Relaxed crystal structures

FeMoO4 (I41/a), relaxed in r2SCAN:
{"group": "I4_1/a", "origin": 2, "cell": {"a": 4.996, "c": 10.468}, "sites": [["Fe", "4a", 0, 0.25, 0.125], ["Mo", "4b", 0, 0.25, 0.625], ["O", "16f", 0.158, -0.0058, 0.7179]]}

GeMoO4 (I41/a), relaxed in r2SCAN:
{"group": "I4_1/a", "origin": 2, "cell": {"a": 5.175, "c": 11.251}, "sites": [["Ge", "4a", 0, 0.25, 0.125], ["Mo", "4b", 0, 0.25, 0.625], ["O", "16f", 0.1575, 0.0062, 0.7105]]}

ZnMoO4 (I41/a), relaxed in r2SCAN:
{"group": "I4_1/a", "origin": 2, "cell": {"a": 4.789, "c": 11.761}, "sites": [["Zn", "4a", 0, 0.25, 0.125], ["Mo", "4b", 0, 0.25, 0.625], ["O", "16f", 0.2121, 0.0024, 0.6988]]}

CuMoO4 (I41/a), relaxed in r2SCAN:
{"group": "I4_1/a", "origin": 2, "cell": {"a": 4.74, "c": 12.218}, "sites": [["Cu", "4a", 0, 0.25, 0.125], ["Mo", "4b", 0, 0.25, 0.625], ["O", "16f", 0.2315, 0.0099, 0.6933]]}
